Relaxed structures from a DFT study of O on S's site in free-standing monolayer GaS

They can include metastable forms and reference structures, such as a clean host or a free molecule. Learned potentials proposed many of the starting structures, and made any amorphous part.

A slab (Ga72OS71, charge -1, net moment 1 μB), relaxed in rev-vdW-DF2:
144
Lattice="21.6599 0 0 -10.83 18.7581 0 0 0 21" pbc="T T F"
S 0 2.084 8.109
S 3.621 2.074 8.177
S 7.219 2.087 8.243
S 10.83 2.086 8.245
S 14.441 2.087 8.241
S 18.04 2.074 8.175
S -1.801 5.225 8.175
S 1.801 5.225 8.176
S 5.416 5.211 8.225
S 9.024 5.211 8.246
S 12.635 5.211 8.245
S 16.244 5.211 8.223
S -3.611 8.335 8.242
S 3.611 8.334 8.243
S 7.22 8.336 8.246
S 14.44 8.336 8.245
S 0 8.35 8.212
S -5.416 11.463 8.244
S -1.807 11.467 8.234
S 1.807 11.467 8.234
S 5.416 11.462 8.245
S 9.026 11.463 8.245
S 12.634 11.463 8.245
S -7.223 14.59 8.242
S -3.608 14.586 8.234
S 0 14.589 8.24
S 3.608 14.586 8.233
S 7.223 14.589 8.241
S 10.83 14.588 8.222
S -9.01 17.712 8.175
S -5.403 17.709 8.212
S -1.801 17.716 8.234
S 1.801 17.716 8.233
S 5.404 17.71 8.211
S 9.011 17.712 8.174
S 10.83 8.337 8.251
Ga 0.001 0.019 9.253
Ga 3.609 0 9.282
Ga 10.83 -0.001 9.33
Ga 18.051 0.001 9.28
Ga -1.788 3.117 9.254
Ga 1.788 3.116 9.254
Ga 5.388 3.121 9.315
Ga 9.021 3.125 9.34
Ga 12.639 3.125 9.339
Ga 16.271 3.121 9.312
Ga -3.592 6.231 9.313
Ga 3.592 6.232 9.314
Ga 7.211 6.248 9.33
Ga 10.83 6.25 9.339
Ga 14.449 6.248 9.329
Ga 0 6.252 9.281
Ga -5.412 9.377 9.338
Ga -1.8 9.378 9.321
Ga 1.8 9.378 9.322
Ga 5.412 9.376 9.339
Ga 9.023 9.381 9.339
Ga 12.637 9.38 9.339
Ga -7.22 12.509 9.338
Ga -3.609 12.506 9.33
Ga 0 12.503 9.329
Ga 3.609 12.506 9.329
Ga 7.22 12.509 9.338
Ga 10.83 12.515 9.328
Ga -5.413 15.636 9.321
Ga -1.807 15.633 9.329
Ga 1.807 15.633 9.328
Ga 5.413 15.636 9.32
Ga -9.034 15.658 9.313
Ga 9.034 15.657 9.312
Ga -3.613 18.754 9.322
Ga 3.613 18.754 9.32
Ga 3.595 0.009 11.746
Ga 18.066 0.009 11.744
Ga 0 0.198 11.72
Ga -1.633 3.027 11.721
Ga 1.633 3.027 11.722
Ga 0 6.235 11.746
Ga 7.209 0.003 11.782
Ga 10.83 0.002 11.791
Ga 14.452 0.003 11.78
Ga 5.352 3.112 11.777
Ga 9.011 3.118 11.801
Ga 12.649 3.118 11.8
Ga 16.307 3.112 11.775
Ga -3.566 6.205 11.775
Ga 3.566 6.206 11.777
Ga 7.204 6.243 11.791
Ga 10.83 6.25 11.8
Ga 14.456 6.243 11.79
Ga -5.401 9.371 11.8
Ga -1.802 9.367 11.782
Ga 1.802 9.368 11.782
Ga 5.401 9.371 11.801
Ga 9.023 9.38 11.8
Ga 12.637 9.38 11.799
Ga -7.22 12.522 11.8
Ga -3.611 12.505 11.791
Ga 0 12.502 11.79
Ga 3.611 12.505 11.79
Ga 7.22 12.522 11.799
Ga 10.83 12.524 11.789
Ga -5.424 15.64 11.782
Ga -1.808 15.634 11.79
Ga 1.808 15.634 11.789
Ga 5.424 15.64 11.78
Ga -9.044 15.693 11.775
Ga 9.044 15.693 11.774
O -0.001 2.084 12.278
S 3.514 2.081 12.833
S 18.145 2.081 12.831
S -1.754 5.129 12.832
S 1.754 5.129 12.833
S -9.07 17.801 12.832
S 9.07 17.8 12.831
S 7.186 2.084 12.871
S 10.83 2.082 12.887
S 14.474 2.083 12.87
S 5.389 5.196 12.869
S 9.016 5.208 12.885
S 12.644 5.208 12.884
S 16.27 5.195 12.867
S -3.593 8.307 12.87
S 0 8.314 12.862
S 3.592 8.308 12.871
S 7.214 8.331 12.885
S 10.83 8.337 12.891
S 14.446 8.33 12.884
S -5.413 11.464 12.886
S -1.805 11.456 12.877
S 1.805 11.456 12.877
S 5.413 11.464 12.886
S 9.027 11.472 12.884
S 12.632 11.472 12.884
S -7.237 14.619 12.869
S -3.617 14.593 12.877
S 0 14.59 12.877
S 3.617 14.593 12.876
S 7.236 14.619 12.869
S 10.83 14.619 12.867
S -5.435 17.727 12.862
S -1.811 17.72 12.877
S 1.812 17.72 12.877
S 5.435 17.727 12.861
